Relaxed structures from a DFT study of interstitial N inside the layer in free-standing monolayer 2H-WS2

They can include metastable forms and reference structures, such as a clean host or a free molecule. Learned potentials proposed many of the starting structures, and made any amorphous part.

A slab (NS72W36, charge +2, net moment 1 μB), relaxed in r2SCAN+rVV10:
109
Lattice="19.0199 0 0 -9.5099 16.4717 0 0 0 19" pbc="T T F"
S 4.753 15.556 7.82
S -0.179 1.725 7.907
S 9.493 1.845 7.949
S 12.642 1.873 7.923
S 15.705 2.018 7.856
S -1.616 4.712 7.944
S 6.356 12.746 7.924
S 3.176 12.798 7.916
S 8.016 15.331 7.856
S -7.826 15.46 7.945
S 1.577 15.563 7.916
S 3.134 1.798 7.967
S 6.329 1.818 7.954
S 1.539 4.558 7.965
S 4.742 4.568 7.95
S 7.919 4.576 7.965
S 11.08 4.603 7.981
S 14.229 4.665 7.981
S -0.008 7.342 7.99
S 3.157 7.316 7.955
S 6.337 7.31 7.965
S 9.511 7.321 7.993
S 12.672 7.345 8.009
S -3.191 7.37 8.008
S 4.758 10.044 7.95
S 7.945 10.035 7.98
S 11.111 10.043 8.01
S -4.749 10.071 8.011
S -1.586 10.073 7.99
S 1.58 10.065 7.959
S 9.569 12.735 7.98
S -6.305 12.77 8.008
S -3.166 12.804 7.991
S -0.002 12.811 7.953
S -4.742 15.542 7.989
S -1.584 15.552 7.959
N 17.699 1.069 9.098
W 6.358 16.47 9.313
W 12.7 0.009 9.445
W 4.778 13.747 9.444
W 9.519 0.013 9.502
W 1.566 2.734 9.538
W 4.74 2.736 9.51
W 7.905 2.742 9.52
W 11.079 2.75 9.517
W 14.202 2.814 9.497
W -1.615 2.974 9.532
W 3.15 5.481 9.51
W 6.33 5.477 9.522
W 9.492 5.493 9.546
W 1.596 8.243 9.532
W 4.747 8.225 9.521
W 7.911 8.217 9.546
W 6.343 10.949 9.518
W 0.012 10.997 9.532
W 3.175 10.981 9.503
W 7.943 13.633 9.497
W -1.574 13.729 9.532
W 1.608 13.732 9.484
W -9.331 16.333 9.534
W -3.155 16.469 9.532
W -3.186 5.542 9.566
W -0.02 5.509 9.552
W 12.654 5.517 9.564
W 11.09 8.226 9.576
W -4.766 8.261 9.582
W -1.588 8.257 9.564
W 9.522 10.949 9.564
W -3.153 10.985 9.566
W 12.689 10.96 9.582
W -7.886 13.681 9.565
W -4.735 13.722 9.563
W -6.34 16.442 9.552
S 12.673 1.814 11.05
S 15.809 1.835 10.998
S 3.208 12.84 11.034
S 6.32 12.805 11.049
S 7.91 15.511 11
S 1.628 15.57 11.034
S 4.825 15.598 10.961
S 3.158 1.839 11.085
S 6.326 1.833 11.085
S 9.502 1.827 11.077
S 0.04 1.855 11.117
S 1.588 4.559 11.087
S 4.734 4.564 11.073
S 7.901 4.562 11.094
S 11.07 4.564 11.107
S 14.24 4.59 11.115
S 0.018 7.343 11.112
S 3.169 7.305 11.086
S 6.316 7.301 11.094
S 9.487 7.307 11.122
S 12.669 7.327 11.145
S -3.176 7.358 11.139
S 7.907 10.045 11.109
S 11.093 10.05 11.144
S -4.736 10.079 11.147
S -1.556 10.087 11.121
S 1.605 10.084 11.086
S 4.746 10.06 11.078
S -6.307 12.788 11.138
S -3.139 12.823 11.12
S 0.039 12.836 11.079
S 9.509 12.781 11.113
S -4.728 15.563 11.113
S -1.555 15.565 11.085
S -1.608 4.658 11.18
S -7.868 15.493 11.18

A slab (NS72W36, charge +2, net moment 1 μB), relaxed in r2SCAN+rVV10:
109
Lattice="19.0199 0 0 -9.5099 16.4717 0 0 0 19" pbc="T T F"
S 3.197 1.829 7.935
S 6.347 1.832 7.933
S 9.504 1.834 7.934
S 12.658 1.828 7.934
S 0.076 1.875 7.93
S 15.775 1.873 7.931
S -1.583 4.645 7.89
S 1.595 4.598 7.934
S 4.764 4.583 7.937
S 7.928 4.576 7.935
S 11.086 4.58 7.937
S 14.255 4.599 7.936
S -3.178 7.338 7.937
S 0.007 7.341 7.938
S 3.177 7.326 7.934
S 6.34 7.32 7.935
S 9.51 7.323 7.934
S 12.678 7.326 7.933
S -4.751 10.071 7.933
S -1.582 10.069 7.934
S 1.581 10.068 7.934
S 4.753 10.062 7.934
S 7.927 10.057 7.937
S 11.096 10.059 7.933
S -6.326 12.797 7.937
S -3.168 12.81 7.933
S -0.002 12.813 7.934
S 3.161 12.796 7.937
S 6.326 12.791 7.935
S 9.524 12.794 7.933
S -7.865 15.522 7.889
S 4.695 15.524 7.891
S 7.926 15.471 7.93
S -4.735 15.557 7.936
S -1.582 15.553 7.934
S 1.566 15.553 7.939
W 6.356 0 9.499
W 9.501 0.009 9.5
N 17.436 0.916 9.501
W 7.921 2.747 9.5
W 11.085 2.745 9.5
W 1.645 2.778 9.5
W 4.772 2.753 9.5
W 14.209 2.782 9.5
W -1.585 2.904 9.5
W -3.16 5.508 9.5
W -0.004 5.512 9.5
W 3.175 5.502 9.5
W 6.35 5.491 9.5
W 9.507 5.5 9.5
W 12.667 5.502 9.5
W -1.59 8.245 9.5
W 1.598 8.241 9.5
W 4.759 8.241 9.5
W 7.921 8.229 9.5
W 11.098 8.232 9.499
W -4.761 8.251 9.499
W -3.162 10.98 9.499
W 0 10.989 9.5
W 3.162 10.969 9.5
W 6.338 10.965 9.5
W 9.518 10.973 9.499
W 12.679 10.969 9.499
W -7.903 13.721 9.499
W -4.744 13.728 9.499
W -1.59 13.723 9.5
W 1.582 13.718 9.5
W 4.737 13.727 9.5
W 7.924 13.66 9.5
W -9.371 16.394 9.5
W 6.204 16.392 9.501
W -6.329 16.456 9.499
W 3.155 16.457 9.501
S 3.197 1.829 11.064
S 6.346 1.831 11.066
S 9.504 1.835 11.066
S 12.658 1.829 11.067
S 0.076 1.875 11.07
S 15.775 1.874 11.07
S -1.583 4.646 11.111
S 1.595 4.598 11.066
S 4.764 4.583 11.063
S 7.928 4.576 11.065
S 11.086 4.58 11.063
S 14.255 4.6 11.065
S -3.178 7.339 11.063
S 0.007 7.341 11.062
S 3.177 7.326 11.066
S 6.34 7.32 11.065
S 9.51 7.323 11.065
S 12.678 7.327 11.066
S -4.751 10.071 11.065
S -1.583 10.069 11.065
S 1.58 10.068 11.066
S 4.754 10.062 11.066
S 7.928 10.057 11.062
S 11.096 10.06 11.065
S -6.326 12.797 11.061
S -3.168 12.809 11.065
S -0.002 12.812 11.066
S 3.161 12.796 11.063
S 6.326 12.791 11.065
S 9.525 12.793 11.066
S -7.864 15.522 11.11
S 4.695 15.523 11.111
S 7.927 15.471 11.07
S -4.735 15.557 11.062
S -1.582 15.552 11.066
S 1.566 15.553 11.062

A slab (NS72W36, charge +1), relaxed in r2SCAN+rVV10:
109
Lattice="19.0199 0 0 -9.5099 16.4717 0 0 0 19" pbc="T T F"
S 3.196 1.83 7.934
S 6.35 1.832 7.933
S 9.503 1.832 7.936
S 12.655 1.83 7.939
S 0.075 1.873 7.93
S 15.776 1.874 7.934
S -1.585 4.647 7.894
S 1.598 4.598 7.936
S 4.764 4.58 7.936
S 7.926 4.578 7.935
S 11.088 4.58 7.94
S 14.253 4.597 7.939
S -3.175 7.337 7.94
S 0.006 7.338 7.939
S 3.175 7.328 7.935
S 6.342 7.319 7.935
S 9.508 7.319 7.935
S 12.675 7.326 7.936
S -4.752 10.066 7.935
S -1.584 10.07 7.936
S 1.583 10.067 7.936
S 4.752 10.058 7.935
S 7.925 10.056 7.936
S 11.099 10.056 7.933
S -6.326 12.796 7.935
S -3.164 12.808 7.934
S -0.003 12.809 7.936
S 3.158 12.798 7.939
S 6.327 12.789 7.935
S 9.524 12.789 7.933
S -7.862 15.52 7.889
S 4.694 15.522 7.894
S 7.926 15.471 7.93
S -4.735 15.552 7.935
S -1.583 15.554 7.935
S 1.568 15.553 7.94
W 6.351 0.002 9.499
W 9.5 0.002 9.502
N 17.438 0.914 9.501
W 4.773 2.747 9.498
W 7.926 2.749 9.5
W 11.079 2.747 9.503
W 1.643 2.777 9.499
W 14.209 2.778 9.505
W -1.583 2.903 9.502
W -3.165 5.51 9.504
W -0.004 5.51 9.502
W 3.181 5.504 9.5
W 6.345 5.493 9.499
W 9.506 5.493 9.501
W 12.67 5.504 9.503
W -1.585 8.247 9.502
W 1.592 8.244 9.501
W 4.759 8.234 9.5
W 7.925 8.23 9.499
W 11.092 8.234 9.5
W 14.258 8.244 9.501
W -3.168 10.982 9.5
W -0.001 10.982 9.501
W 3.167 10.971 9.501
W 6.334 10.965 9.499
W 9.517 10.965 9.498
W 12.684 10.97 9.498
W -7.905 13.719 9.497
W -4.744 13.72 9.498
W -1.584 13.725 9.5
W 1.576 13.721 9.502
W 4.737 13.72 9.501
W 7.927 13.661 9.498
W -9.37 16.392 9.499
W 6.205 16.392 9.502
W -6.324 16.458 9.498
W 3.156 16.458 9.503
S 3.198 1.829 11.063
S 6.349 1.831 11.065
S 9.501 1.831 11.067
S 12.654 1.829 11.069
S 0.077 1.872 11.071
S 15.778 1.872 11.072
S -1.584 4.647 11.111
S 1.599 4.597 11.065
S 4.764 4.58 11.062
S 7.925 4.578 11.065
S 11.087 4.58 11.066
S 14.253 4.598 11.069
S -3.176 7.339 11.065
S 0.006 7.339 11.064
S 3.176 7.327 11.066
S 6.343 7.319 11.065
S 9.508 7.32 11.065
S 12.674 7.328 11.067
S -4.753 10.068 11.065
S -1.585 10.071 11.066
S 1.583 10.067 11.067
S 4.753 10.058 11.066
S 7.926 10.057 11.062
S 11.098 10.058 11.065
S -6.327 12.797 11.06
S -3.166 12.809 11.064
S -0.004 12.809 11.066
S 3.158 12.797 11.064
S 6.329 12.789 11.065
S 9.524 12.789 11.063
S -7.861 15.519 11.107
S 4.695 15.521 11.11
S 7.928 15.469 11.069
S -4.736 15.552 11.06
S -1.585 15.554 11.065
S 1.567 15.552 11.065

A slab (NS72W36, charge +1), relaxed in r2SCAN+rVV10:
109
Lattice="19.0199 0 0 -9.5099 16.4717 0 0 0 19" pbc="T T F"
S 4.751 15.554 7.818
S -0.188 1.721 7.918
S 9.492 1.842 7.947
S 12.637 1.875 7.923
S 15.702 2.017 7.856
S 4.741 4.567 7.95
S 4.757 10.044 7.947
S 3.174 12.802 7.915
S 6.358 12.751 7.923
S 8.014 15.334 7.856
S -7.826 15.46 7.95
S 1.579 15.564 7.915
S 3.131 1.798 7.97
S 6.33 1.818 7.955
S 1.538 4.557 7.97
S 7.917 4.578 7.964
S 11.08 4.603 7.979
S -1.618 4.709 7.95
S 14.227 4.662 7.982
S -0.009 7.34 7.99
S 3.155 7.318 7.955
S 6.338 7.312 7.964
S 9.509 7.32 7.991
S 12.67 7.345 8.009
S -3.189 7.369 8.008
S 7.942 10.038 7.979
S 11.112 10.044 8.009
S -4.749 10.069 8.01
S -1.588 10.073 7.989
S 1.581 10.067 7.958
S 9.567 12.734 7.982
S -6.308 12.77 8.007
S -3.164 12.804 7.989
S -0.003 12.809 7.951
S -4.742 15.538 7.99
S -1.585 15.552 7.958
N 17.69 1.062 9.111
W 15.857 0.004 9.316
W 12.704 0.011 9.445
W 4.777 13.741 9.445
W 6.352 -0.001 9.531
W 9.518 0.007 9.502
W 1.563 2.732 9.543
W 4.74 2.733 9.51
W 7.91 2.744 9.519
W 11.07 2.754 9.517
W 14.196 2.81 9.499
W -1.617 2.97 9.539
W 3.152 5.483 9.511
W 6.324 5.481 9.521
W 9.491 5.489 9.545
W 1.59 8.246 9.532
W 4.747 8.223 9.519
W 7.914 8.219 9.545
W 0.012 10.993 9.531
W 3.18 10.984 9.502
W 6.336 10.955 9.517
W 7.947 13.633 9.499
W -1.569 13.731 9.531
W 1.602 13.736 9.484
W -9.331 16.331 9.539
W -3.19 5.544 9.568
W -0.022 5.508 9.554
W 12.654 5.518 9.564
W 11.085 8.229 9.575
W -4.766 8.256 9.581
W -1.585 8.258 9.564
W 9.521 10.945 9.563
W -6.328 10.961 9.581
W -3.158 10.988 9.565
W -7.888 13.682 9.567
W -4.735 13.714 9.563
W -6.336 16.444 9.554
S 15.801 1.836 11.002
S 3.205 12.842 11.034
S 7.906 15.511 11.002
S 1.63 15.571 11.034
S 4.822 15.595 10.965
S 3.16 1.841 11.087
S 6.329 1.834 11.084
S 9.5 1.824 11.078
S 12.666 1.815 11.051
S 0.042 1.854 11.123
S 1.59 4.561 11.088
S 4.735 4.563 11.073
S 7.899 4.564 11.093
S 11.068 4.565 11.108
S 14.235 4.59 11.117
S 0.017 7.344 11.113
S 3.168 7.308 11.084
S 6.317 7.303 11.093
S 9.485 7.306 11.122
S 12.666 7.328 11.144
S -3.176 7.36 11.14
S 7.903 10.047 11.107
S 11.095 10.049 11.144
S -4.737 10.076 11.146
S -1.558 10.089 11.12
S 1.607 10.086 11.085
S 4.745 10.06 11.078
S -6.309 12.786 11.139
S -3.136 12.822 11.12
S 0.039 12.833 11.079
S 6.32 12.806 11.051
S 9.508 12.778 11.116
S -4.726 15.559 11.113
S -1.556 15.565 11.085
S -1.612 4.66 11.182
S -7.864 15.49 11.181

A slab (NS72W36, charge +1, net moment 2 μB), relaxed in r2SCAN+rVV10:
109
Lattice="19.0199 0 0 -9.5099 16.4717 0 0 0 19" pbc="T T F"
S 3.201 1.828 7.938
S 6.348 1.831 7.934
S 9.503 1.831 7.933
S 12.651 1.828 7.936
S 0.103 1.891 7.911
S 15.748 1.891 7.911
S -1.584 4.636 7.894
S 1.598 4.604 7.937
S 4.766 4.583 7.936
S 7.926 4.576 7.935
S 11.086 4.583 7.936
S 14.253 4.605 7.937
S -3.176 7.341 7.936
S 0.007 7.341 7.935
S 3.174 7.329 7.933
S 6.34 7.323 7.935
S 9.512 7.323 7.935
S 12.678 7.329 7.933
S -4.748 10.072 7.934
S -1.584 10.07 7.933
S 1.579 10.071 7.932
S 4.752 10.062 7.933
S 7.926 10.056 7.937
S 11.1 10.062 7.934
S -6.327 12.799 7.938
S -3.168 12.812 7.934
S -0.002 12.812 7.933
S 3.158 12.799 7.936
S 6.323 12.788 7.937
S 9.529 12.789 7.938
S 7.926 15.438 7.911
S -7.873 15.529 7.896
S 4.705 15.529 7.895
S -4.736 15.555 7.937
S -1.584 15.551 7.933
S 1.567 15.554 7.936
W 6.354 0.001 9.501
W 9.498 0.002 9.5
N 17.436 0.917 9.5
W 7.925 2.745 9.5
W 11.079 2.749 9.499
W 1.645 2.781 9.5
W 4.773 2.75 9.5
W 14.206 2.782 9.499
W -1.585 2.881 9.499
W -3.16 5.513 9.499
W -0.008 5.514 9.499
W 3.181 5.506 9.5
W 6.348 5.495 9.5
W 9.505 5.496 9.5
W 12.669 5.506 9.499
W -4.761 8.249 9.5
W -1.585 8.247 9.499
W 1.593 8.248 9.499
W 4.755 8.239 9.5
W 7.925 8.23 9.5
W 11.097 8.237 9.501
W -6.334 10.971 9.501
W -3.164 10.985 9.5
W -0.003 10.986 9.499
W 3.164 10.971 9.499
W 6.335 10.965 9.5
W 9.517 10.967 9.501
W -7.902 13.725 9.501
W -4.746 13.724 9.501
W -1.585 13.723 9.5
W 1.579 13.723 9.499
W 4.733 13.726 9.499
W 7.925 13.658 9.501
W -9.393 16.406 9.5
W 6.225 16.405 9.499
W -6.326 16.455 9.501
W 3.157 16.455 9.499
S 3.201 1.829 11.063
S 6.348 1.831 11.067
S 9.504 1.831 11.066
S 12.651 1.828 11.062
S 0.103 1.892 11.089
S 15.748 1.891 11.088
S -1.584 4.636 11.104
S 1.597 4.605 11.062
S 4.765 4.583 11.064
S 7.926 4.576 11.065
S 11.086 4.582 11.063
S 14.254 4.605 11.062
S -3.175 7.34 11.063
S 0.007 7.341 11.063
S 3.174 7.329 11.066
S 6.339 7.323 11.065
S 9.512 7.323 11.065
S 12.678 7.329 11.067
S -4.748 10.072 11.067
S -1.584 10.07 11.066
S 1.579 10.071 11.066
S 4.751 10.062 11.066
S 7.926 10.056 11.065
S 11.099 10.061 11.068
S -6.326 12.799 11.065
S -3.167 12.812 11.067
S -0.001 12.812 11.066
S 3.158 12.798 11.063
S 6.322 12.788 11.063
S 9.528 12.789 11.064
S 7.926 15.439 11.089
S -7.874 15.529 11.106
S 4.705 15.529 11.104
S -4.735 15.555 11.065
S -1.583 15.551 11.067
S 1.567 15.554 11.063

A slab (NS72W36, net moment 1 μB), relaxed in r2SCAN+rVV10:
109
Lattice="19.0199 0 0 -9.5099 16.4717 0 0 0 19" pbc="T T F"
S 3.201 1.83 7.937
S 6.351 1.829 7.933
S 9.502 1.829 7.935
S 12.651 1.829 7.94
S 0.102 1.889 7.91
S 15.75 1.889 7.913
S -1.585 4.636 7.9
S 1.6 4.602 7.939
S 4.763 4.58 7.936
S 7.926 4.577 7.935
S 11.088 4.579 7.938
S 14.251 4.601 7.94
S -3.173 7.336 7.939
S 0.005 7.337 7.939
S 3.174 7.33 7.935
S 6.342 7.319 7.935
S 9.509 7.319 7.935
S 12.677 7.329 7.935
S -4.75 10.067 7.934
S -1.584 10.07 7.935
S 1.582 10.068 7.936
S 4.749 10.058 7.935
S 7.925 10.056 7.936
S 11.101 10.057 7.933
S -6.326 12.798 7.934
S -3.164 12.808 7.934
S -0.003 12.808 7.935
S 3.158 12.799 7.939
S 6.324 12.785 7.938
S 9.526 12.785 7.936
S 7.926 15.44 7.909
S -7.872 15.526 7.895
S 4.704 15.526 7.9
S -4.737 15.551 7.935
S -1.583 15.552 7.934
S 1.57 15.551 7.939
W 6.351 -0.001 9.498
W 9.501 -0.001 9.501
N 17.436 0.915 9.5
W 4.776 2.746 9.498
W 7.926 2.747 9.499
W 11.076 2.746 9.502
W 1.643 2.778 9.5
W 14.209 2.778 9.503
W -1.583 2.879 9.502
W -3.164 5.51 9.503
W -0.005 5.511 9.502
W 3.182 5.507 9.5
W 6.345 5.492 9.499
W 9.507 5.492 9.5
W 12.669 5.507 9.502
W -4.759 8.244 9.5
W -1.585 8.247 9.501
W 1.59 8.245 9.501
W 4.757 8.234 9.5
W 7.926 8.231 9.499
W 11.094 8.234 9.499
W -6.334 10.972 9.498
W -3.167 10.982 9.499
W -0.002 10.982 9.501
W 3.165 10.972 9.501
W 6.332 10.962 9.499
W 9.519 10.962 9.498
W -7.904 13.72 9.497
W -4.744 13.72 9.497
W -1.584 13.723 9.499
W 1.576 13.72 9.501
W 4.735 13.721 9.501
W 7.926 13.66 9.498
W -9.392 16.404 9.499
W 6.226 16.404 9.501
W -6.324 16.457 9.498
W 3.157 16.456 9.502
S 3.202 1.829 11.061
S 6.35 1.828 11.064
S 9.5 1.828 11.066
S 12.65 1.829 11.064
S 0.104 1.887 11.091
S 15.751 1.887 11.091
S -1.584 4.636 11.105
S 1.602 4.601 11.063
S 4.764 4.579 11.062
S 7.926 4.577 11.063
S 11.087 4.58 11.064
S 14.25 4.602 11.064
S -3.174 7.338 11.064
S 0.004 7.338 11.064
S 3.175 7.329 11.066
S 6.343 7.319 11.063
S 9.509 7.32 11.063
S 12.676 7.33 11.066
S -4.751 10.069 11.064
S -1.585 10.071 11.065
S 1.582 10.068 11.066
S 4.75 10.058 11.065
S 7.926 10.056 11.061
S 11.101 10.058 11.063
S -6.327 12.799 11.06
S -3.166 12.809 11.064
S -0.004 12.809 11.065
S 3.158 12.799 11.064
S 6.326 12.784 11.062
S 9.527 12.785 11.06
S 7.927 15.438 11.089
S -7.871 15.525 11.101
S 4.704 15.526 11.103
S -4.738 15.551 11.06
S -1.585 15.552 11.064
S 1.569 15.551 11.064

A slab (NS72W36, charge +1), relaxed in HSE06:
109
Lattice="18.9535 0 0 -9.4768 16.4142 0 0 0 19" pbc="T T F"
S 3.186 1.824 7.941
S 6.328 1.825 7.94
S 9.469 1.825 7.941
S 12.61 1.824 7.941
S 0.071 1.864 7.94
S 15.725 1.864 7.941
S -1.579 4.635 7.896
S 1.593 4.582 7.941
S 4.747 4.564 7.943
S 7.898 4.562 7.942
S 11.049 4.564 7.944
S 14.203 4.582 7.941
S -3.164 7.315 7.943
S 0.006 7.315 7.943
S 3.165 7.303 7.94
S 6.321 7.294 7.942
S 9.476 7.294 7.942
S 12.631 7.302 7.941
S -4.734 10.032 7.94
S -1.578 10.036 7.941
S 1.577 10.033 7.941
S 4.735 10.023 7.941
S 7.898 10.022 7.943
S 11.061 10.022 7.94
S 6.305 12.744 7.941
S 9.491 12.744 7.94
S -6.303 12.751 7.942
S -3.153 12.764 7.94
S -0.004 12.764 7.941
S 3.146 12.752 7.944
S 7.899 15.422 7.94
S -7.83 15.464 7.896
S -4.717 15.498 7.943
S -1.578 15.499 7.941
S 1.56 15.498 7.943
S 4.673 15.465 7.897
W 6.33 0.001 9.501
W 9.467 0.001 9.502
N 17.375 0.911 9.498
W 4.756 2.737 9.501
W 7.898 2.739 9.502
W 11.041 2.737 9.502
W 1.636 2.768 9.5
W 14.16 2.768 9.501
W -1.579 2.895 9.499
W -3.154 5.493 9.501
W -0.003 5.493 9.501
W 3.169 5.485 9.501
W 6.323 5.474 9.502
W 9.473 5.474 9.502
W 12.627 5.485 9.502
W -4.744 8.216 9.502
W -1.579 8.219 9.501
W 1.587 8.216 9.502
W 4.742 8.206 9.502
W 7.898 8.203 9.502
W 11.054 8.206 9.502
W -6.313 10.933 9.501
W -3.156 10.944 9.502
W -0.001 10.944 9.502
W 3.156 10.933 9.502
W 6.312 10.928 9.501
W 9.485 10.928 9.501
W 7.899 13.614 9.5
W -7.876 13.671 9.5
W -4.727 13.672 9.501
W -1.579 13.677 9.502
W 1.57 13.673 9.502
W 4.719 13.672 9.501
W -9.337 16.334 9.499
W 6.181 16.334 9.499
W -6.3 16.4 9.5
W 3.143 16.4 9.501
S 3.185 1.823 11.06
S 6.327 1.824 11.063
S 9.469 1.825 11.063
S 12.611 1.823 11.061
S 0.071 1.864 11.058
S 15.726 1.863 11.058
S -1.579 4.634 11.104
S 1.593 4.581 11.06
S 4.746 4.564 11.059
S 7.898 4.562 11.062
S 11.05 4.564 11.06
S 14.204 4.581 11.061
S -3.164 7.314 11.059
S 0.006 7.314 11.059
S 3.165 7.302 11.063
S 6.321 7.294 11.062
S 9.476 7.294 11.062
S 12.632 7.303 11.063
S -4.735 10.033 11.063
S -1.579 10.036 11.063
S 1.577 10.032 11.063
S 4.736 10.023 11.063
S 7.898 10.023 11.059
S 11.061 10.023 11.062
S 6.306 12.745 11.06
S 9.491 12.745 11.06
S -6.304 12.752 11.059
S -3.154 12.764 11.062
S -0.004 12.764 11.063
S 3.147 12.753 11.06
S 7.899 15.422 11.058
S -7.831 15.464 11.103
S -4.718 15.498 11.059
S -1.579 15.499 11.063
S 1.561 15.498 11.06
S 4.675 15.465 11.104

A slab (NS72W36, net moment 1 μB), relaxed in HSE06:
109
Lattice="18.9535 0 0 -9.4768 16.4142 0 0 0 19" pbc="T T F"
S 3.19 1.823 7.943
S 6.328 1.822 7.94
S 9.467 1.822 7.94
S 12.606 1.823 7.943
S 0.099 1.88 7.922
S 15.698 1.88 7.922
S -1.58 4.624 7.901
S 1.595 4.586 7.943
S 4.746 4.564 7.943
S 7.898 4.561 7.941
S 11.049 4.564 7.943
S 14.201 4.586 7.943
S -3.163 7.313 7.942
S 0.004 7.313 7.942
S 3.163 7.305 7.939
S 6.32 7.294 7.941
S 9.476 7.295 7.942
S 12.632 7.305 7.939
S -4.734 10.033 7.94
S -1.579 10.036 7.94
S 1.576 10.033 7.939
S 4.733 10.023 7.94
S 7.898 10.022 7.943
S 11.063 10.023 7.94
S 6.303 12.741 7.944
S 9.493 12.74 7.944
S -6.304 12.754 7.943
S -3.154 12.764 7.94
S -0.004 12.764 7.94
S 3.146 12.754 7.942
S 7.898 15.389 7.922
S -7.841 15.47 7.902
S -4.72 15.497 7.943
S -1.579 15.498 7.94
S 1.562 15.497 7.942
S 4.683 15.47 7.902
W 6.329 -0.001 9.501
W 9.467 -0.001 9.501
N 17.375 0.912 9.499
W 4.759 2.736 9.5
W 7.898 2.737 9.501
W 11.037 2.737 9.5
W 1.638 2.769 9.5
W 14.158 2.769 9.5
W -1.579 2.872 9.499
W -3.154 5.493 9.5
W -0.005 5.493 9.499
W 3.17 5.488 9.5
W 6.322 5.474 9.501
W 9.473 5.474 9.501
W 12.625 5.488 9.5
W -4.742 8.216 9.5
W -1.579 8.219 9.5
W 1.584 8.216 9.5
W 4.74 8.206 9.5
W 7.898 8.203 9.501
W 11.055 8.206 9.501
W -6.311 10.934 9.501
W -3.156 10.944 9.501
W -0.002 10.944 9.5
W 3.153 10.934 9.5
W 6.309 10.925 9.501
W 9.486 10.925 9.501
W 7.898 13.612 9.501
W -7.875 13.672 9.501
W -4.727 13.672 9.501
W -1.579 13.676 9.501
W 1.569 13.673 9.5
W 4.717 13.672 9.5
W -9.358 16.346 9.5
W 6.201 16.346 9.5
W -6.301 16.399 9.501
W 3.143 16.399 9.5
S 3.189 1.823 11.057
S 6.328 1.822 11.062
S 9.467 1.822 11.062
S 12.606 1.823 11.057
S 0.098 1.88 11.078
S 15.698 1.88 11.077
S -1.579 4.623 11.097
S 1.594 4.586 11.057
S 4.746 4.564 11.058
S 7.898 4.561 11.06
S 11.049 4.564 11.058
S 14.201 4.586 11.057
S -3.163 7.313 11.058
S 0.004 7.313 11.058
S 3.162 7.304 11.061
S 6.319 7.294 11.06
S 9.476 7.294 11.06
S 12.633 7.304 11.061
S -4.734 10.033 11.062
S -1.579 10.036 11.061
S 1.576 10.033 11.061
S 4.732 10.023 11.062
S 7.897 10.022 11.059
S 11.063 10.023 11.062
S 6.303 12.741 11.058
S 9.493 12.741 11.058
S -6.304 12.754 11.059
S -3.154 12.764 11.062
S -0.004 12.764 11.061
S 3.146 12.754 11.059
S 7.898 15.39 11.078
S -7.841 15.47 11.099
S -4.72 15.497 11.059
S -1.579 15.498 11.062
S 1.563 15.497 11.059
S 4.683 15.471 11.098

A slab (NS72W36, charge -1), relaxed in r2SCAN+rVV10:
109
Lattice="19.0199 0 0 -9.5099 16.4717 0 0 0 19" pbc="T T F"
S 7.925 14.835 7.567
S 3.168 1.856 8.246
S 12.683 1.856 8.246
S 0.026 1.971 8.217
S 15.824 1.972 8.217
S 6.29 12.654 8.203
S 9.561 12.654 8.203
S -6.333 12.79 8.219
S -3.169 12.807 8.237
S 0 12.807 8.237
S 3.165 12.79 8.218
S -7.977 15.575 8.183
S -4.762 15.561 8.216
S -1.584 15.561 8.233
S 1.594 15.561 8.216
S 4.809 15.575 8.183
S 6.339 1.841 8.255
S 9.512 1.841 8.255
S -1.584 4.645 8.275
S 1.591 4.624 8.282
S 4.754 4.585 8.288
S 7.926 4.577 8.29
S 11.097 4.585 8.288
S 14.26 4.624 8.282
S -3.171 7.344 8.29
S 0.002 7.344 8.289
S 3.169 7.319 8.297
S 6.339 7.299 8.306
S 9.512 7.3 8.306
S 12.683 7.319 8.297
S 4.741 10.012 8.276
S 7.926 9.997 8.287
S 11.11 10.012 8.276
S -4.752 10.059 8.268
S -1.584 10.069 8.267
S 1.584 10.059 8.268
N 7.926 16.274 8.386
W 15.907 0.092 9.705
W 18.965 0.091 9.705
W 7.926 13.557 9.676
W 4.781 13.715 9.737
W 11.071 13.715 9.737
W 3.149 -0.001 9.768
W 12.702 -0.001 9.768
W 4.752 2.741 9.826
W 7.925 2.734 9.83
W 11.099 2.741 9.826
W -1.584 2.807 9.808
W 1.596 2.787 9.821
W 14.255 2.788 9.821
W -1.584 8.258 9.85
W 6.321 10.92 9.837
W 9.53 10.92 9.837
W -6.339 10.977 9.82
W -3.17 10.993 9.821
W 0.002 10.993 9.821
W 3.17 10.977 9.82
W -4.763 13.732 9.783
W -1.584 13.731 9.796
W 1.595 13.732 9.783
W -3.178 16.468 9.795
W 0.009 16.468 9.795
W -3.171 5.523 9.854
W 0.002 5.523 9.854
W 3.17 5.497 9.86
W 6.338 5.475 9.862
W 9.513 5.475 9.862
W 12.681 5.497 9.86
W -4.753 8.249 9.854
W 1.585 8.249 9.853
W 4.748 8.216 9.865
W 7.926 8.203 9.871
W 11.103 8.216 9.865
S 7.926 15.475 11.184
S -0.006 1.833 11.345
S 15.857 1.833 11.345
S -6.367 12.842 11.339
S 3.199 12.842 11.339
S 6.339 12.8 11.328
S 9.512 12.8 11.328
S -7.989 15.572 11.286
S -4.783 15.558 11.341
S 1.615 15.558 11.341
S 4.82 15.573 11.286
S 3.159 1.804 11.366
S 6.335 1.806 11.379
S 9.516 1.806 11.379
S 12.691 1.804 11.366
S 7.926 4.545 11.415
S -1.584 4.6 11.411
S 1.581 4.585 11.416
S 4.75 4.551 11.414
S 11.101 4.551 11.414
S 14.27 4.585 11.416
S -3.167 7.348 11.42
S -0.002 7.348 11.42
S 3.159 7.322 11.427
S 6.334 7.298 11.433
S 9.517 7.298 11.433
S 12.692 7.322 11.427
S 7.926 10.047 11.419
S -4.753 10.095 11.396
S -1.584 10.1 11.395
S 1.585 10.095 11.396
S 4.734 10.059 11.41
S 11.118 10.059 11.41
S -3.18 12.837 11.361
S 0.011 12.837 11.361
S -1.584 15.558 11.355
